Relaxed surfaces of ReTeSe (F-43m)

Miller indices refer to the conventional cell with roughly a = 10.2 Å. A slab's termination, or an adsorbate's site, needn't be the most stable one. Unless it was free, the lattice is the bulk crystal's, which may come from another functional.

A (100) slab (12 Re, 12 Se and 12 Te atoms), relaxed in r2SCAN+rVV10:
36
Lattice="7.2343 0 0 0 7.2343 0 0 0 27.5048" pbc="T T F"
Te 1.569 3.617 7.114
Te 5.665 3.617 7.114
Se 1.895 0 7.21
Se 5.339 0 7.21
Re 0 1.436 7.75
Re 0 5.798 7.75
Re 1.446 0 9.679
Re 5.789 0 9.679
Te 3.617 1.756 9.946
Te 3.617 5.478 9.946
Se 0 1.938 10.074
Se 0 5.297 10.074
Te 1.878 0 12.449
Te 5.357 0 12.449
Se 1.673 3.617 12.368
Se 5.562 3.617 12.368
Re 3.617 2.191 12.749
Re 3.617 5.043 12.749
Re 2.191 3.617 14.756
Re 5.043 3.617 14.756
Se 3.617 1.673 15.137
Te 0 1.878 15.056
Te 0 5.357 15.056
Se 3.617 5.562 15.137
Se 1.938 0 17.431
Se 5.297 0 17.431
Te 1.756 3.617 17.559
Te 5.478 3.617 17.559
Re 0 1.446 17.826
Re 0 5.789 17.826
Re 1.436 0 19.755
Re 5.798 0 19.755
Se 0 1.895 20.295
Se 0 5.339 20.295
Te 3.617 1.569 20.391
Te 3.617 5.665 20.391

A (111) slab (8 Re, 8 Se and 8 Te atoms), relaxed in r2SCAN+rVV10 with the first 9 atoms held:
24
Lattice="7.2343 0 0 -3.6172 6.2651 0 0 0 24.5619" pbc="T T F"
Te 1.867 1.078 11.201
Te 5.368 1.078 11.201
Te 3.617 4.11 11.201
Se 0 4.177 11.395
Re 3.617 2.088 13.167
Se -1.67 3.213 14.122
Se 1.67 3.213 14.122
Se 0 6.105 14.122
Te 0 0 14.25
Re 0 4.177 7.45
Se 0 1.915 8.134
Se -1.959 5.308 8.134
Se 1.959 5.308 8.134
Te 3.617 2.088 8.294
Re -1.435 3.348 9.599
Re 1.435 3.348 9.599
Re 0 5.834 9.599
Re 2.198 1.269 15.507
Re 5.036 1.269 15.507
Re 3.617 3.727 15.507
Te 0 2.018 17.101
Te -1.869 5.256 17.101
Te 1.869 5.256 17.101
Se 3.617 2.088 17.345

A (311) slab (16 Re, 16 Se and 16 Te atoms), relaxed in r2SCAN+rVV10 with the first 19 atoms held:
48
Lattice="7.2343 0 0 -3.6172 11.9968 0 0 0 27.3733" pbc="T T F"
Re 0 10.448 11.563
Te 1.867 0.563 12.216
Te 5.368 0.563 12.216
Se 0 6.376 12.283
Te 3.617 6.579 12.316
Re -1.429 8.294 12.782
Re 1.429 8.294 12.782
Re 3.617 2.41 13.429
Se 1.67 3.859 13.707
Se 5.564 3.859 13.707
Te 3.617 9.745 13.808
Se 0 9.899 13.944
Re 3.617 4.995 14.648
Te -1.867 7.107 15.301
Te 1.867 7.107 15.301
Se 3.617 0.923 15.368
Te 0 1.126 15.4
Re 2.188 2.841 15.867
Re 5.046 2.841 15.867
Re -0.001 1.615 7.453
Se 1.945 2.95 7.529
Se 5.288 2.951 7.53
Re 0 3.982 8.689
Te -1.609 6.131 9.004
Te 1.612 6.132 9.007
Se 3.618 11.835 9.034
Te 3.617 0.041 9.183
Re 1.443 1.761 9.73
Re 5.792 1.76 9.729
Re 0.002 7.828 10.411
Se -1.927 9.289 10.564
Se 1.929 9.29 10.566
Te 3.617 3.211 10.729
Se 0 3.312 10.971
Re 3.618 8.979 16.502
Se -1.697 10.462 16.68
Se 1.696 10.46 16.681
Te 0 4.167 17.012
Se 3.617 4.454 17.047
Re 3.616 11.648 17.691
Te 1.759 1.689 18.388
Te 5.474 1.689 18.388
Se 3.618 7.589 18.615
Re -2.183 9.567 18.819
Re 2.185 9.565 18.82
Te 0.002 7.96 19.1
Te 0 11.052 19.737
Se 3.617 11.035 20.143

A (311) slab (16 Re, 16 Se and 16 Te atoms), relaxed in r2SCAN+rVV10 with the first 19 atoms held:
48
Lattice="7.2343 0 0 -3.6172 11.9968 0 0 0 27.3733" pbc="T T F"
Re 0 10.448 11.563
Te 1.867 0.563 12.216
Te 5.368 0.563 12.216
Se 0 6.376 12.283
Te 3.617 6.579 12.316
Re -1.429 8.294 12.782
Re 1.429 8.294 12.782
Re 3.617 2.41 13.429
Se 1.67 3.859 13.707
Se 5.564 3.859 13.707
Te 3.617 9.745 13.808
Se 0 9.899 13.944
Re 3.617 4.995 14.648
Te -1.867 7.107 15.301
Te 1.867 7.107 15.301
Se 3.617 0.923 15.368
Te 0 1.126 15.4
Re 2.188 2.841 15.867
Re 5.046 2.841 15.867
Re 0 1.608 7.46
Se 1.941 2.953 7.524
Se 5.293 2.953 7.524
Re 0 3.982 8.695
Te -1.61 6.133 9.005
Te 1.608 6.134 9.003
Se 3.617 11.831 9.041
Te 3.617 0.042 9.184
Re 1.445 1.762 9.73
Re 5.789 1.762 9.73
Re 0 7.828 10.412
Se -1.929 9.29 10.566
Se 1.929 9.29 10.566
Te 3.617 3.215 10.729
Se 0 3.309 10.974
Re 3.618 8.971 16.5
Se -1.691 10.454 16.724
Se 1.691 10.452 16.724
Se 3.617 4.453 17.048
Te -0.001 4.077 17.099
Re 3.616 11.631 17.712
Te 1.819 1.673 18.373
Te 5.398 1.66 18.375
Se 3.619 7.556 18.583
Re -2.177 9.516 18.847
Re 2.179 9.514 18.848
Te 0.001 7.838 18.886
Te 0.001 10.818 19.935
Se 3.617 11.012 20.145

A (211) slab (20 Re, 20 Se and 20 Te atoms), relaxed in r2SCAN+rVV10 with the first 26 atoms held:
60
Lattice="7.2343 0 0 0 17.7205 0 0 0 26.7721" pbc="T T F"
Se 0 3.748 11.159
Re 0 8.277 11.437
Re 2.188 14.184 11.823
Re 5.046 14.184 11.823
Te 1.867 0.762 12.009
Te 5.368 0.762 12.009
Se 1.947 9.655 11.963
Se 5.287 9.655 11.963
Se 0 6.475 13.087
Re 0 10.61 13.087
Te 0 15.434 13.087
Te 3.617 6.669 13.154
Se 3.617 15.562 13.247
Re 3.617 2.37 13.525
Re 1.429 8.277 13.912
Re 5.805 8.277 13.912
Se 1.67 3.748 14.051
Se 5.564 3.748 14.051
Te 1.75 12.576 14.097
Te 5.484 12.576 14.097
Se 3.617 0.568 15.175
Te 0 0.762 15.242
Re 3.617 4.704 15.175
Te 3.617 9.527 15.175
Se 0 9.655 15.335
Re 0 14.184 15.614
Re 0 2.625 7.457
Se 1.951 3.924 7.77
Se 5.283 3.924 7.77
Se 0 0.608 8.722
Te 3.617 0.774 8.926
Re 0 4.785 9.048
Re 3.617 14.257 9.526
Re 1.441 2.384 9.734
Re 5.793 2.384 9.734
Te 1.606 6.856 9.753
Te 5.629 6.856 9.753
Se 1.659 15.558 9.806
Se 5.576 15.558 9.806
Se 3.617 12.345 10.915
Te 3.617 3.633 10.995
Te 0 12.557 11.017
Re 3.617 16.535 11.004
Re 2.197 2.399 16.004
Re 5.038 2.399 16.004
Se 1.926 15.618 16.054
Se 5.308 15.618 16.054
Te 1.931 6.664 16.19
Te 5.303 6.664 16.19
Te 0 3.818 17.139
Re 0 16.6 17.224
Se 0 12.446 17.434
Se 3.617 3.777 17.462
Te 3.617 12.714 17.948
Re 1.435 14.353 17.999
Re 5.799 14.353 17.999
Te 1.643 0.866 18.277
Te 5.591 0.866 18.277
Te 3.617 15.623 19.182
Se 0 15.596 19.532
